Relaxed structures: P63/mmc Nb2AlC(0001) on Fm-3m Cs2PbCl6(111)

16 cells of Nb2AlC(0001) on 3 of Cs2PbCl6(111), with [2-1-10] along [1-21]; the film is strained by +2.6% and +2.6% in the plane and −2.3% along its normal. The learned potential PET-MAD placed the film on the substrate, for up to three pairs of terminations. DFT then relaxed up to 6 Å on each side of the interface, with the rest of the substrate held and the rest of the film rigid, and the same atoms of each slab alone.

The interface (32 Al, 32 C, 72 Cl, 24 Cs, 64 Nb and 12 Pb atoms), relaxed in r2SCAN+rVV10:
236
Lattice="0 12.7086 0 -11.006 -6.3543 0 0 0 50.4" pbc="T T F"
Cl -7.346 -2.082 7.149
Cl -3.677 4.272 7.149
Cl -0.008 10.627 7.149
Cl -9.2 -5.302 7.151
Cs -3.668 -2.116 7.237
Cl -9.152 1.052 7.157
Cl -5.531 1.052 7.151
Cl -1.814 1.052 7.157
Cs -7.337 4.238 7.237
Cs 0 4.238 7.237
Cl -5.483 7.406 7.157
Cl -1.863 7.406 7.151
Pb -7.338 0.006 8.589
Pb -0.001 0.006 8.589
Pb -3.669 6.361 8.589
Cl -9.126 -1.027 10.083
Cl -5.553 -1.029 10.083
Cl -1.789 -1.027 10.083
Cl -7.34 2.07 10.087
Cl -0.002 2.07 10.087
Cl -9.221 5.326 10.083
Cl -5.458 5.327 10.083
Cl -1.884 5.326 10.083
Cl -3.671 8.424 10.087
Cs -7.338 -4.231 10.161
Cs -3.669 2.123 10.161
Cs 0 8.478 10.161
Cs -7.337 0 13.149
Cs 0 0 13.149
Cs -3.669 6.354 13.149
Cl -9.136 -3.198 13.178
Cl -5.538 -3.198 13.178
Cl -3.669 0.041 13.178
Cl -9.207 3.157 13.178
Cl -5.468 3.157 13.178
Cl -1.87 3.157 13.178
Cl -7.337 6.395 13.178
Cl 0 6.395 13.178
Cl -1.799 9.511 13.178
Pb -7.337 -4.236 14.647
Pb -3.669 2.118 14.647
Pb 0 8.472 14.647
Cl -9.136 -5.275 16.116
Cl -7.337 -2.159 16.116
Cs -3.669 -2.118 16.144
Cl -9.207 1.08 16.116
Cl -5.468 1.079 16.116
Cl -1.87 1.08 16.116
Cs -7.337 4.236 16.144
Cl -3.669 4.195 16.116
Cs 0 4.236 16.144
Cl -5.538 7.434 16.116
Cl -1.799 7.434 16.116
Cl 0 10.55 16.116
Cs -7.337 -4.236 19.14
Cs -3.669 2.118 19.14
Cs 0 8.472 19.14
Cl -9.207 -1.079 19.169
Cl -5.468 -1.08 19.169
Cl -1.87 -1.079 19.169
Cl -7.337 2.159 19.169
Cl 0 2.159 19.169
Cl -9.136 5.275 19.169
Cl -5.538 5.275 19.169
Cl -1.799 5.275 19.169
Cl -3.669 8.513 19.169
Pb -3.669 -2.118 20.637
Pb -7.337 4.236 20.637
Pb 0 4.236 20.637
Cl -9.207 -3.157 22.106
Cl -5.468 -3.157 22.106
Cs -7.337 0 22.135
Cl -3.669 -0.041 22.106
Cs 0 0 22.135
Cl -9.136 3.198 22.106
Cl -5.538 3.198 22.106
Cl -1.799 3.198 22.106
Cl -7.337 6.314 22.106
Cl 0 6.314 22.106
Cs -3.669 6.354 22.135
Cl -1.87 9.552 22.106
Cs -10.932 -2.116 24.841
Cs -7.292 4.275 24.838
Cs -3.672 10.58 24.833
Cl -5.576 1.033 25.324
Cl -1.881 7.321 25.335
Cl -1.649 1.102 25.403
Cl -10.87 4.339 25.383
Cl -8.905 7.546 25.529
Cl -9.246 1.06 25.742
Cl -3.693 4.128 25.741
Cl -7.312 -2.051 26.026
Cl -5.411 7.362 26.02
Pb -10.802 6.437 26.909
Pb -7.262 0.26 27.151
Pb -3.392 6.247 27.155
Cs -3.612 1.607 27.986
Cs -0.4 8.746 27.983
Cs -7.331 8.453 28.484
Cl -1.712 11.698 29.303
Cl -8.917 -1.071 29.909
Cl -8.719 2.217 29.938
Cl -8.912 5.474 29.922
Cl -3.395 8.588 29.924
Cl -10.753 -4.211 30.026
Cl -5.183 -0.889 30.02
Cl -2.422 3.947 30.049
Cl -5.33 5.377 30.015
Nb -9.825 0.649 31.808
Nb -9.803 3.787 31.834
Nb -1.573 11.736 31.808
Nb -9.775 -2.533 31.89
Nb -7.118 -0.999 31.876
Nb -4.352 0.665 31.921
Nb -7.086 2.215 31.894
Nb -1.579 2.239 31.899
Nb -4.344 3.811 31.881
Nb -1.543 5.448 31.932
Nb -7.125 5.472 31.893
Nb -9.757 6.978 31.901
Nb -4.34 7.048 31.872
Nb -1.584 8.56 31.872
Nb -4.343 10.111 31.871
Nb -7.077 8.582 31.994
C -3.388 -0.97 32.968
C -6.189 0.619 33.01
C -0.656 0.599 32.976
C -8.926 2.217 33.03
C -6.197 3.826 33.005
C -0.642 3.824 33.009
C -3.409 5.42 32.997
C -0.628 7.015 33.045
C -0.649 10.164 32.979
C -8.932 -4.132 33.082
C -6.151 -2.525 33.069
C -8.924 -0.926 33.058
C -3.41 2.235 33.057
C -8.928 5.37 33.072
C -6.15 6.977 33.075
C -3.383 8.58 33.069
Nb -10.748 -0.955 34.245
Nb -5.237 -0.946 34.249
Nb -7.991 0.64 34.239
Nb -2.486 0.627 34.212
Nb -10.741 2.227 34.249
Nb -5.239 2.228 34.24
Nb -8.001 3.804 34.242
Nb -2.502 3.803 34.245
Nb -10.763 5.387 34.23
Nb -5.241 5.378 34.242
Nb -2.488 6.987 34.248
Nb -2.481 10.177 34.227
Nb -10.775 -4.145 34.251
Nb -8 -2.537 34.266
Nb -8.002 6.982 34.277
Nb -5.228 8.572 34.259
Al -9.828 -2.543 36.46
Al -7.077 -0.954 36.46
Al -9.828 0.634 36.46
Al -4.325 0.634 36.46
Al -7.077 2.223 36.46
Al -1.574 2.223 36.46
Al -9.828 3.811 36.46
Al -4.325 3.812 36.46
Al -7.077 5.4 36.46
Al -1.574 5.4 36.46
Al -9.828 6.989 36.46
Al -4.325 6.989 36.46
Al -7.077 8.577 36.46
Al -1.574 8.577 36.46
Al -4.325 10.166 36.46
Al -1.574 11.754 36.46
Nb -10.747 -4.129 38.647
Nb -7.995 -2.541 38.647
Nb -10.747 -0.952 38.647
Nb -5.244 -0.952 38.647
Nb -7.995 0.637 38.647
Nb -2.492 0.637 38.647
Nb -10.747 2.225 38.647
Nb -5.244 2.225 38.647
Nb -7.995 3.814 38.647
Nb -2.492 3.814 38.647
Nb -10.747 5.402 38.647
Nb -5.244 5.402 38.647
Nb -7.995 6.991 38.647
Nb -2.492 6.991 38.647
Nb -5.244 8.579 38.647
Nb -2.492 10.168 38.647
C -8.913 -4.13 39.856
C -6.162 -2.541 39.856
C -8.913 -0.953 39.856
C -3.41 -0.953 39.856
C -6.162 0.636 39.856
C -0.659 0.636 39.856
C -8.913 2.224 39.856
C -3.41 2.224 39.856
C -6.162 3.813 39.856
C -0.659 3.813 39.856
C -8.913 5.402 39.856
C -3.41 5.402 39.856
C -6.162 6.99 39.856
C -0.659 6.99 39.856
C -3.41 8.579 39.856
C -0.659 10.167 39.856
Nb -9.831 -2.543 41.065
Nb -7.079 -0.955 41.065
Nb -9.831 0.634 41.065
Nb -4.328 0.634 41.065
Nb -7.079 2.223 41.065
Nb -1.576 2.223 41.065
Nb -9.831 3.811 41.065
Nb -4.328 3.811 41.065
Nb -7.079 5.4 41.065
Nb -1.576 5.4 41.065
Nb -9.831 6.988 41.065
Nb -4.328 6.988 41.065
Nb -7.079 8.577 41.065
Nb -1.576 8.577 41.065
Nb -4.328 10.166 41.065
Nb -1.576 11.754 41.065
Al -10.736 -4.129 43.235
Al -7.985 -2.541 43.235
Al -10.736 -0.952 43.235
Al -5.234 -0.952 43.235
Al -7.985 0.636 43.235
Al -2.482 0.636 43.235
Al -10.736 2.225 43.235
Al -5.234 2.225 43.235
Al -7.985 3.813 43.235
Al -2.482 3.813 43.235
Al -10.736 5.402 43.235
Al -5.234 5.402 43.235
Al -7.985 6.991 43.235
Al -2.482 6.991 43.235
Al -5.234 8.579 43.235
Al -2.482 10.168 43.235

The strained slab of P63/mmc Nb2AlC(0001) alone (32 Al, 32 C and 64 Nb atoms), relaxed in r2SCAN+rVV10:
128
Lattice="0 12.7086 0 -11.006 -6.3543 0 0 0 25.6" pbc="T T F"
Nb -9.791 -2.529 7.107
Nb -7.039 -0.94 7.107
Nb -9.791 0.649 7.107
Nb -4.288 0.649 7.107
Nb -7.039 2.237 7.107
Nb -1.536 2.237 7.107
Nb -9.791 3.826 7.107
Nb -4.288 3.826 7.107
Nb -7.039 5.414 7.107
Nb -1.536 5.414 7.107
Nb -9.791 7.003 7.107
Nb -4.288 7.003 7.107
Nb -7.039 8.592 7.107
Nb -1.536 8.591 7.107
Nb -4.288 10.18 7.107
Nb -1.536 11.769 7.107
C -8.875 -4.119 8.229
C -6.123 -2.53 8.229
C -8.875 -0.942 8.229
C -3.372 -0.942 8.229
C -6.123 0.647 8.229
C -0.62 0.647 8.229
C -8.875 2.235 8.229
C -3.372 2.235 8.229
C -6.123 3.824 8.229
C -0.62 3.824 8.229
C -8.875 5.412 8.229
C -3.372 5.412 8.229
C -6.123 7.001 8.229
C -0.62 7.001 8.229
C -3.372 8.59 8.229
C -0.62 10.178 8.229
Nb -10.711 -4.122 9.462
Nb -7.959 -2.533 9.462
Nb -10.711 -0.945 9.462
Nb -5.208 -0.945 9.462
Nb -7.959 0.644 9.462
Nb -2.456 0.644 9.462
Nb -10.711 2.232 9.462
Nb -5.208 2.232 9.462
Nb -7.959 3.821 9.462
Nb -2.456 3.821 9.462
Nb -10.711 5.41 9.462
Nb -5.208 5.41 9.462
Nb -7.959 6.998 9.462
Nb -2.456 6.998 9.462
Nb -5.207 8.587 9.462
Nb -2.456 10.175 9.462
Al -9.789 -2.527 11.681
Al -7.037 -0.938 11.681
Al -9.789 0.65 11.681
Al -4.286 0.651 11.681
Al -7.037 2.239 11.681
Al -1.534 2.239 11.681
Al -9.789 3.828 11.681
Al -4.286 3.828 11.681
Al -7.037 5.416 11.681
Al -1.534 5.416 11.681
Al -9.789 7.005 11.681
Al -4.286 7.005 11.681
Al -7.037 8.593 11.681
Al -1.534 8.593 11.681
Al -4.286 10.182 11.681
Al -1.534 11.77 11.681
Nb -10.707 -4.113 13.869
Nb -7.956 -2.524 13.869
Nb -10.707 -0.936 13.869
Nb -5.204 -0.936 13.869
Nb -7.956 0.653 13.869
Nb -2.453 0.653 13.869
Nb -10.707 2.241 13.869
Nb -5.204 2.241 13.869
Nb -7.956 3.83 13.869
Nb -2.453 3.83 13.869
Nb -10.707 5.418 13.869
Nb -5.204 5.418 13.869
Nb -7.956 7.007 13.869
Nb -2.453 7.007 13.869
Nb -5.204 8.596 13.869
Nb -2.453 10.184 13.869
C -8.874 -4.114 15.077
C -6.122 -2.525 15.077
C -8.874 -0.937 15.077
C -3.371 -0.937 15.077
C -6.122 0.652 15.077
C -0.619 0.652 15.077
C -8.874 2.241 15.077
C -3.371 2.241 15.077
C -6.122 3.829 15.077
C -0.619 3.829 15.077
C -8.874 5.418 15.077
C -3.371 5.418 15.077
C -6.122 7.006 15.077
C -0.619 7.006 15.077
C -3.371 8.595 15.077
C -0.619 10.184 15.077
Nb -9.791 -2.527 16.286
Nb -7.04 -0.938 16.286
Nb -9.791 0.65 16.286
Nb -4.288 0.65 16.286
Nb -7.04 2.239 16.286
Nb -1.537 2.239 16.286
Nb -9.791 3.827 16.286
Nb -4.288 3.827 16.286
Nb -7.04 5.416 16.286
Nb -1.537 5.416 16.286
Nb -9.791 7.005 16.286
Nb -4.288 7.004 16.286
Nb -7.04 8.593 16.286
Nb -1.537 8.593 16.286
Nb -4.288 10.182 16.286
Nb -1.537 11.77 16.286
Al -10.697 -4.113 18.456
Al -7.945 -2.525 18.456
Al -10.697 -0.936 18.456
Al -5.194 -0.936 18.456
Al -7.945 0.652 18.456
Al -2.442 0.652 18.456
Al -10.697 2.241 18.456
Al -5.194 2.241 18.456
Al -7.945 3.83 18.456
Al -2.442 3.83 18.456
Al -10.697 5.418 18.456
Al -5.194 5.418 18.456
Al -7.945 7.007 18.456
Al -2.442 7.007 18.456
Al -5.194 8.595 18.456
Al -2.442 10.184 18.456

The interface (32 Al, 32 C, 72 Cl, 24 Cs, 64 Nb and 12 Pb atoms), relaxed in r2SCAN+rVV10:
236
Lattice="0 12.7086 0 -11.006 -6.3543 0 0 0 50.4" pbc="T T F"
Cl -9.2 -5.302 7.26
Cl -7.346 -2.082 7.258
Cs -3.668 -2.116 7.347
Cl -9.152 1.052 7.266
Cl -5.531 1.052 7.26
Cl -1.814 1.052 7.266
Cs -7.337 4.238 7.347
Cs 0 4.238 7.347
Cl -3.677 4.272 7.258
Cl -5.483 7.406 7.266
Cl -1.863 7.406 7.26
Cl -0.008 10.627 7.258
Pb -7.338 0.006 8.698
Pb -0.001 0.006 8.698
Pb -3.669 6.361 8.698
Cl -9.126 -1.027 10.192
Cl -5.553 -1.029 10.192
Cl -1.789 -1.027 10.192
Cl -7.34 2.07 10.196
Cl -0.002 2.07 10.196
Cl -9.221 5.326 10.192
Cl -5.458 5.327 10.192
Cl -1.884 5.326 10.192
Cl -3.671 8.424 10.196
Cs -7.338 -4.231 10.27
Cs -3.669 2.123 10.27
Cs 0 8.478 10.27
Cl -9.136 -3.198 13.287
Cl -5.538 -3.198 13.287
Cs -7.337 0 13.258
Cl -3.669 0.041 13.287
Cs 0 0 13.258
Cl -9.207 3.157 13.287
Cl -5.468 3.157 13.287
Cl -1.87 3.157 13.287
Cl -7.337 6.395 13.287
Cs -3.669 6.354 13.258
Cl 0 6.395 13.287
Cl -1.799 9.511 13.287
Pb -7.337 -4.236 14.756
Pb -3.669 2.118 14.756
Pb 0 8.472 14.756
Cl -9.136 -5.275 16.225
Cl -7.337 -2.159 16.225
Cl -9.207 1.08 16.225
Cl -5.468 1.079 16.225
Cl -1.87 1.08 16.225
Cl -3.669 4.195 16.225
Cl -5.538 7.434 16.225
Cl -1.799 7.434 16.225
Cl 0 10.55 16.225
Cs -3.669 -2.118 16.253
Cs -7.337 4.236 16.253
Cs 0 4.236 16.253
Cs -7.337 -4.236 19.249
Cs -3.669 2.118 19.249
Cs 0 8.472 19.249
Cl -9.207 -1.079 19.278
Cl -5.468 -1.08 19.278
Cl -1.87 -1.079 19.278
Cl -7.337 2.159 19.278
Cl 0 2.159 19.278
Cl -9.136 5.275 19.278
Cl -5.538 5.275 19.278
Cl -1.799 5.275 19.278
Cl -3.669 8.513 19.278
Pb -3.669 -2.118 20.747
Pb -7.337 4.236 20.747
Pb 0 4.236 20.747
Cl -9.207 -3.157 22.215
Cl -5.468 -3.157 22.215
Cs -7.337 0 22.244
Cl -3.669 -0.041 22.215
Cs 0 0 22.244
Cl -9.136 3.198 22.215
Cl -5.538 3.198 22.215
Cl -1.799 3.198 22.215
Cl -7.337 6.314 22.215
Cl 0 6.314 22.215
Cs -3.669 6.354 22.244
Cl -1.87 9.552 22.215
Cs -3.694 -2.123 24.966
Cs -7.313 4.227 24.979
Cs -0.022 4.254 24.983
Cl -7.385 -2.151 25.401
Cl -10.994 4.293 25.445
Cl -1.818 7.442 25.422
Cl -9.164 -5.284 25.512
Cl -1.841 1.07 25.504
Cl -5.599 1.015 25.572
Cl -9.211 1.076 25.618
Cl -5.468 7.375 25.583
Cl -3.665 4.244 25.671
Pb -11.004 -6.331 26.982
Pb -7.419 -0.124 27.039
Pb -3.565 6.421 27.07
Cs -7.304 -4.182 28.085
Cs -3.729 1.969 28.118
Cs -0.128 8.632 28.082
Cl -10.379 -4.022 29.608
Cl -9.972 -0.512 29.592
Cl -2.121 4.513 29.593
Cl -5.544 5.546 29.649
Cl -5.203 -0.675 29.661
Cl -7.385 1.995 29.686
Cl -4.281 8.751 29.675
Cl -1.766 11.284 29.666
Cl -9.175 5.049 29.91
Al -10.371 -3.712 31.802
Al -10.176 -0.54 31.788
Al -4.778 -0.354 31.809
Al -7.516 1.286 31.815
Al -2.016 4.444 31.788
Al -4.958 5.843 31.794
Al -4.936 9.028 31.786
Al -1.911 10.595 31.798
Al -7.468 -2.237 31.884
Al -2.243 1.14 31.898
Al -4.697 2.603 31.927
Al -10.468 2.664 31.947
Al -7.72 4.35 31.869
Al -10.233 5.829 31.882
Al -7.507 7.669 31.937
Al -1.919 7.671 31.878
Nb -8.443 -0.46 33.921
Nb -0.241 1.119 33.936
Nb -5.731 4.287 33.942
Nb -0.212 4.306 33.909
Nb -2.979 5.923 33.907
Nb -5.711 -2.059 33.972
Nb -2.974 -0.465 33.974
Nb -5.715 1.13 33.985
Nb -8.498 2.725 33.968
Nb -2.955 2.75 34.033
Nb -8.463 5.929 33.99
Nb -5.72 7.494 33.993
Nb -0.196 7.452 34.045
Nb -2.961 9.089 33.971
Nb -0.214 10.656 34.009
Nb -8.502 -3.63 34.053
C -9.407 -5.232 35.207
C -6.639 -3.634 35.215
C -9.397 -2.019 35.186
C -3.885 -2.047 35.192
C -6.634 -0.467 35.182
C -1.143 -0.454 35.195
C -9.368 1.126 35.195
C -3.883 1.137 35.206
C -6.642 2.721 35.185
C -1.116 2.719 35.183
C -9.385 4.315 35.205
C -3.904 4.333 35.171
C -6.634 5.895 35.191
C -1.155 5.875 35.177
C -3.875 7.49 35.177
C -1.131 9.064 35.215
Nb -10.322 -3.629 36.402
Nb -7.554 -2.036 36.412
Nb -10.304 -0.467 36.396
Nb -4.803 -0.457 36.401
Nb -7.554 1.128 36.396
Nb -2.052 1.132 36.412
Nb -10.301 2.717 36.429
Nb -4.808 2.725 36.412
Nb -7.551 4.306 36.403
Nb -2.054 4.318 36.389
Nb -10.312 5.901 36.406
Nb -4.8 5.895 36.389
Nb -7.556 7.485 36.424
Nb -2.059 7.474 36.402
Nb -4.801 9.073 36.411
Nb -2.054 10.66 36.416
Al -8.473 -3.634 38.589
Al -5.722 -2.045 38.589
Al -8.473 -0.456 38.589
Al -2.97 -0.456 38.589
Al -5.722 1.132 38.589
Al -0.219 1.132 38.589
Al -8.473 2.721 38.589
Al -2.97 2.721 38.589
Al -5.722 4.309 38.589
Al -0.219 4.309 38.589
Al -8.473 5.898 38.589
Al -2.97 5.898 38.589
Al -5.722 7.486 38.589
Al -0.219 7.486 38.589
Al -2.97 9.075 38.589
Al -0.219 10.664 38.589
Nb -10.307 -3.636 40.787
Nb -7.555 -2.047 40.787
Nb -10.307 -0.458 40.787
Nb -4.804 -0.458 40.787
Nb -7.555 1.13 40.787
Nb -2.052 1.13 40.787
Nb -10.307 2.719 40.787
Nb -4.804 2.719 40.787
Nb -7.555 4.307 40.787
Nb -2.052 4.307 40.787
Nb -10.307 5.896 40.787
Nb -4.804 5.896 40.787
Nb -7.555 7.484 40.787
Nb -2.052 7.484 40.787
Nb -4.804 9.073 40.787
Nb -2.052 10.662 40.787
C -9.391 -5.226 41.972
C -6.639 -3.637 41.972
C -9.391 -2.048 41.972
C -3.888 -2.048 41.972
C -6.639 -0.46 41.972
C -1.137 -0.46 41.972
C -9.391 1.129 41.972
C -3.888 1.129 41.972
C -6.639 2.717 41.972
C -1.137 2.717 41.972
C -9.391 4.306 41.972
C -3.888 4.306 41.972
C -6.639 5.895 41.972
C -1.137 5.895 41.972
C -3.888 7.483 41.972
C -1.137 9.072 41.972
Nb -8.474 -3.638 43.123
Nb -5.722 -2.049 43.123
Nb -8.474 -0.46 43.123
Nb -2.971 -0.46 43.123
Nb -5.722 1.128 43.123
Nb -0.219 1.128 43.123
Nb -8.474 2.717 43.123
Nb -2.971 2.717 43.123
Nb -5.722 4.305 43.123
Nb -0.219 4.305 43.123
Nb -8.474 5.894 43.123
Nb -2.971 5.894 43.123
Nb -5.722 7.482 43.123
Nb -0.219 7.482 43.123
Nb -2.971 9.071 43.123
Nb -0.219 10.66 43.123

The strained slab of P63/mmc Nb2AlC(0001) alone (32 Al, 32 C and 64 Nb atoms), relaxed in r2SCAN+rVV10:
128
Lattice="0 12.7086 0 -11.006 -6.3543 0 0 0 25.6" pbc="T T F"
Al -10.309 -3.634 7.147
Al -7.558 -2.045 7.147
Al -10.309 -0.457 7.147
Al -4.806 -0.457 7.147
Al -7.558 1.132 7.147
Al -2.055 1.132 7.147
Al -10.309 2.72 7.147
Al -4.806 2.72 7.147
Al -7.558 4.309 7.147
Al -2.055 4.309 7.147
Al -10.309 5.898 7.147
Al -4.806 5.898 7.147
Al -7.558 7.486 7.147
Al -2.055 7.486 7.147
Al -4.806 9.075 7.147
Al -2.055 10.663 7.147
Nb -8.477 -3.631 9.311
Nb -5.725 -2.043 9.311
Nb -8.477 -0.454 9.311
Nb -2.974 -0.454 9.311
Nb -5.725 1.134 9.311
Nb -0.222 1.134 9.311
Nb -8.477 2.723 9.311
Nb -2.974 2.723 9.311
Nb -5.725 4.311 9.311
Nb -0.222 4.311 9.311
Nb -8.477 5.9 9.311
Nb -2.974 5.9 9.311
Nb -5.725 7.489 9.311
Nb -0.222 7.489 9.311
Nb -2.974 9.077 9.311
Nb -0.222 10.666 9.311
C -9.394 -5.22 10.528
C -6.642 -3.631 10.528
C -9.394 -2.043 10.528
C -3.891 -2.043 10.528
C -6.642 -0.454 10.528
C -1.139 -0.454 10.528
C -9.394 1.135 10.528
C -3.891 1.135 10.528
C -6.642 2.723 10.528
C -1.139 2.723 10.528
C -9.394 4.312 10.528
C -3.891 4.312 10.528
C -6.642 5.9 10.528
C -1.139 5.9 10.528
C -3.891 7.489 10.528
C -1.139 9.077 10.528
Nb -10.312 -3.633 11.742
Nb -7.561 -2.045 11.742
Nb -10.312 -0.456 11.742
Nb -4.809 -0.456 11.742
Nb -7.561 1.133 11.742
Nb -2.058 1.133 11.742
Nb -10.312 2.721 11.742
Nb -4.809 2.721 11.742
Nb -7.561 4.31 11.742
Nb -2.058 4.31 11.742
Nb -10.312 5.898 11.742
Nb -4.809 5.898 11.742
Nb -7.561 7.487 11.742
Nb -2.058 7.487 11.742
Nb -4.809 9.075 11.742
Nb -2.058 10.664 11.742
Al -8.479 -3.631 13.922
Al -5.727 -2.042 13.922
Al -8.479 -0.454 13.922
Al -2.976 -0.454 13.922
Al -5.727 1.135 13.922
Al -0.224 1.135 13.922
Al -8.479 2.723 13.922
Al -2.976 2.723 13.922
Al -5.727 4.312 13.922
Al -0.224 4.312 13.922
Al -8.479 5.901 13.922
Al -2.976 5.901 13.922
Al -5.727 7.489 13.922
Al -0.224 7.489 13.922
Al -2.976 9.078 13.922
Al -0.224 10.666 13.922
Nb -10.312 -3.633 16.12
Nb -7.561 -2.044 16.12
Nb -10.312 -0.456 16.12
Nb -4.809 -0.456 16.12
Nb -7.561 1.133 16.12
Nb -2.058 1.133 16.12
Nb -10.312 2.721 16.12
Nb -4.809 2.721 16.12
Nb -7.561 4.31 16.12
Nb -2.058 4.31 16.12
Nb -10.312 5.899 16.12
Nb -4.809 5.899 16.12
Nb -7.561 7.487 16.12
Nb -2.058 7.487 16.12
Nb -4.809 9.076 16.12
Nb -2.058 10.664 16.12
C -9.396 -5.223 17.305
C -6.645 -3.634 17.305
C -9.396 -2.046 17.305
C -3.893 -2.046 17.305
C -6.645 -0.457 17.305
C -1.142 -0.457 17.305
C -9.396 1.131 17.305
C -3.893 1.132 17.305
C -6.645 2.72 17.305
C -1.142 2.72 17.305
C -9.396 4.309 17.305
C -3.893 4.309 17.305
C -6.645 5.897 17.305
C -1.142 5.897 17.305
C -3.893 7.486 17.305
C -1.142 9.074 17.305
Nb -8.479 -3.635 18.455
Nb -5.728 -2.046 18.455
Nb -8.479 -0.458 18.455
Nb -2.976 -0.458 18.455
Nb -5.728 1.131 18.455
Nb -0.225 1.131 18.455
Nb -8.479 2.72 18.455
Nb -2.976 2.72 18.455
Nb -5.728 4.308 18.455
Nb -0.225 4.308 18.455
Nb -8.479 5.897 18.455
Nb -2.976 5.897 18.455
Nb -5.728 7.485 18.455
Nb -0.225 7.485 18.455
Nb -2.976 9.074 18.455
Nb -0.225 10.662 18.455
